Relaxed structures: MgSc3N

In MgSc3N, every Sc atom was replaced by Y or Lu. Each began in the structure of MgSc3N, and the atoms and the lattice relaxed within its symmetry.

MgSc3N (Pm-3m), relaxed in r2SCAN (VASP):
{"group": "Pm-3m", "cell": {"a": 4.519}, "sites": [["Mg", "1a", 0, 0, 0], ["N", "1b", 0.5, 0.5, 0.5], ["Sc", "3c", 0, 0.5, 0.5]]}

MgSc3N (Pm-3m), relaxed in LDA (GPAW):
{"group": "Pm-3m", "cell": {"a": 4.42}, "sites": [["Mg", "1a", 0, 0, 0], ["N", "1b", 0.5, 0.5, 0.5], ["Sc", "3c", 0, 0.5, 0.5]]}

MgSc3N (Pm-3m), relaxed in OFR2 (VASP):
{"group": "Pm-3m", "cell": {"a": 4.491}, "sites": [["Mg", "1a", 0, 0, 0], ["N", "1b", 0.5, 0.5, 0.5], ["Sc", "3c", 0, 0.5, 0.5]]}

MgY3N (Pm-3m), relaxed in LDA (GPAW):
{"group": "Pm-3m", "cell": {"a": 4.766}, "sites": [["Mg", "1a", 0, 0, 0], ["N", "1b", 0.5, 0.5, 0.5], ["Y", "3c", 0, 0.5, 0.5]]}

MgY3N (Pm-3m), relaxed in OFR2 (VASP):
{"group": "Pm-3m", "cell": {"a": 4.841}, "sites": [["Mg", "1a", 0, 0, 0], ["N", "1b", 0.5, 0.5, 0.5], ["Y", "3c", 0, 0.5, 0.5]]}

MgLu3N (Pm-3m), relaxed in PBEsol (VASP):
{"group": "Pm-3m", "cell": {"a": 4.689}, "sites": [["Lu", "3c", 0, 0.5, 0.5], ["Mg", "1a", 0, 0, 0], ["N", "1b", 0.5, 0.5, 0.5]]}

MgLu3N (Pm-3m), relaxed in LDA (GPAW):
{"group": "Pm-3m", "cell": {"a": 4.625}, "sites": [["Lu", "3c", 0, 0.5, 0.5], ["Mg", "1a", 0, 0, 0], ["N", "1b", 0.5, 0.5, 0.5]]}

MgLu3N (Pm-3m), relaxed in OFR2 (VASP):
{"group": "Pm-3m", "cell": {"a": 4.695}, "sites": [["Lu", "3c", 0, 0.5, 0.5], ["Mg", "1a", 0, 0, 0], ["N", "1b", 0.5, 0.5, 0.5]]}

MgY3N (Pm-3m), held on the lattice of MgSc3N, relaxed in r2SCAN (VASP):
{"group": "Pm-3m", "cell": {"a": 4.52}, "sites": [["Mg", "1a", 0, 0, 0], ["N", "1b", 0.5, 0.5, 0.5], ["Y", "3c", 0, 0.5, 0.5]]}

MgY3N (Pm-3m), held on the lattice of MgSc3N, relaxed in PBEsol (VASP):
{"group": "Pm-3m", "cell": {"a": 4.479}, "sites": [["Mg", "1a", 0, 0, 0], ["N", "1b", 0.5, 0.5, 0.5], ["Y", "3c", 0, 0.5, 0.5]]}

MgY3N (Pm-3m), held on the lattice of MgSc3N, relaxed in LDA (GPAW):
{"group": "Pm-3m", "cell": {"a": 4.42}, "sites": [["Mg", "1a", 0, 0, 0], ["N", "1b", 0.5, 0.5, 0.5], ["Y", "3c", 0, 0.5, 0.5]]}

MgY3N (Pm-3m), held on the lattice of MgSc3N, relaxed in OFR2 (VASP):
{"group": "Pm-3m", "cell": {"a": 4.491}, "sites": [["Mg", "1a", 0, 0, 0], ["N", "1b", 0.5, 0.5, 0.5], ["Y", "3c", 0, 0.5, 0.5]]}
